Relaxed structures from a DFT study of a free-standing (001) film of 6 cation layers cut from non-polar orthorhombic (Pbcn) HfO2; indexed on a 4.9 × 5.7 × 5.2 Å cell, with 1 H2O taken up on each face per 28 Å² cell

They can include metastable forms, forms that only their symmetry keeps from distorting, and reference structures, such as a clean host or a free molecule. Many lattices were held, and may come from another functional. Learned potentials proposed many of the starting structures, and made any amorphous part.

A film (4 H, 12 Hf and 26 O atoms), relaxed in r2SCAN+rVV10:
42
Lattice="4.8995 0 0 0 5.7082 0 0 0 32.3" pbc="T T F"
H 0.988 0.964 7
O 1.195 0.75 7.909
H 2.633 0.188 8.306
O 3.365 5.357 8.741
O 3.756 2.449 8.819
Hf 4.868 0.983 9.513
Hf 2.579 3.721 9.739
O 0.968 4.954 10.384
O 1.393 2.17 10.497
O 3.849 0.663 11.373
O 3.501 3.522 11.446
Hf 0.048 4.743 12.216
Hf 2.452 1.806 12.271
O 1.328 3.444 13.137
O 1.134 0.572 13.163
O 3.793 5.107 13.939
O 3.544 2.239 13.968
Hf 2.446 3.882 14.832
Hf 4.881 1.002 14.867
O 1.333 2.248 15.743
O 1.096 5.095 15.756
O 3.547 3.457 16.543
O 3.784 0.597 16.557
Hf 2.431 1.842 17.433
Hf 4.895 4.67 17.468
O 1.095 0.605 18.332
O 1.344 3.446 18.36
O 3.583 2.272 19.137
O 3.776 5.109 19.162
Hf 0.003 1.038 20.029
Hf 2.498 3.81 20.084
O 1.398 2.182 20.927
O 1.05 5.03 20.854
O 3.843 0.674 21.803
O 3.421 3.595 21.913
Hf 0.128 4.832 22.561
Hf 2.418 1.862 22.787
O 1.312 0.391 23.48
O 0.915 3.195 23.559
H 0.183 2.657 23.995
O 3.645 2.096 24.391
H 3.438 1.88 25.3

A film (4 H, 12 Hf and 26 O atoms), relaxed in r2SCAN+rVV10:
42
Lattice="4.8995 0 0 0 5.7082 0 0 0 32.2" pbc="T T F"
H 0.986 0.983 7.002
O 1.196 0.776 7.913
H 2.636 0.213 8.307
O 3.369 5.383 8.741
O 3.757 2.475 8.827
Hf 4.87 1.009 9.517
Hf 2.582 3.75 9.745
O 0.971 4.981 10.39
O 1.393 2.198 10.499
O 3.848 0.685 11.376
O 3.502 3.547 11.452
Hf 0.05 4.768 12.223
Hf 2.451 1.829 12.27
O 1.329 3.467 13.142
O 1.132 0.599 13.166
O 3.798 5.127 13.945
O 3.544 2.259 13.967
Hf 2.454 3.895 14.834
Hf 4.882 1.033 14.874
O 1.109 5.123 15.749
O 1.326 2.279 15.757
O 3.555 3.461 16.542
O 3.784 0.607 16.557
Hf 0.017 4.674 17.438
Hf 2.435 1.852 17.454
O 1.086 0.614 18.338
O 1.357 3.472 18.367
O 3.772 5.107 19.128
O 3.548 2.248 19.158
Hf 4.855 0.966 20.033
Hf 2.484 3.886 20.09
O 1.327 2.215 20.91
O 1.068 5.065 20.917
O 3.768 0.607 21.782
O 3.572 3.441 21.798
Hf 2.31 1.82 22.548
Hf 0.019 4.8 22.76
O 1.129 0.587 23.475
O 1.46 3.472 23.555
H 2.199 4.038 23.947
O 3.618 4.687 24.321
H 3.733 5.055 25.198
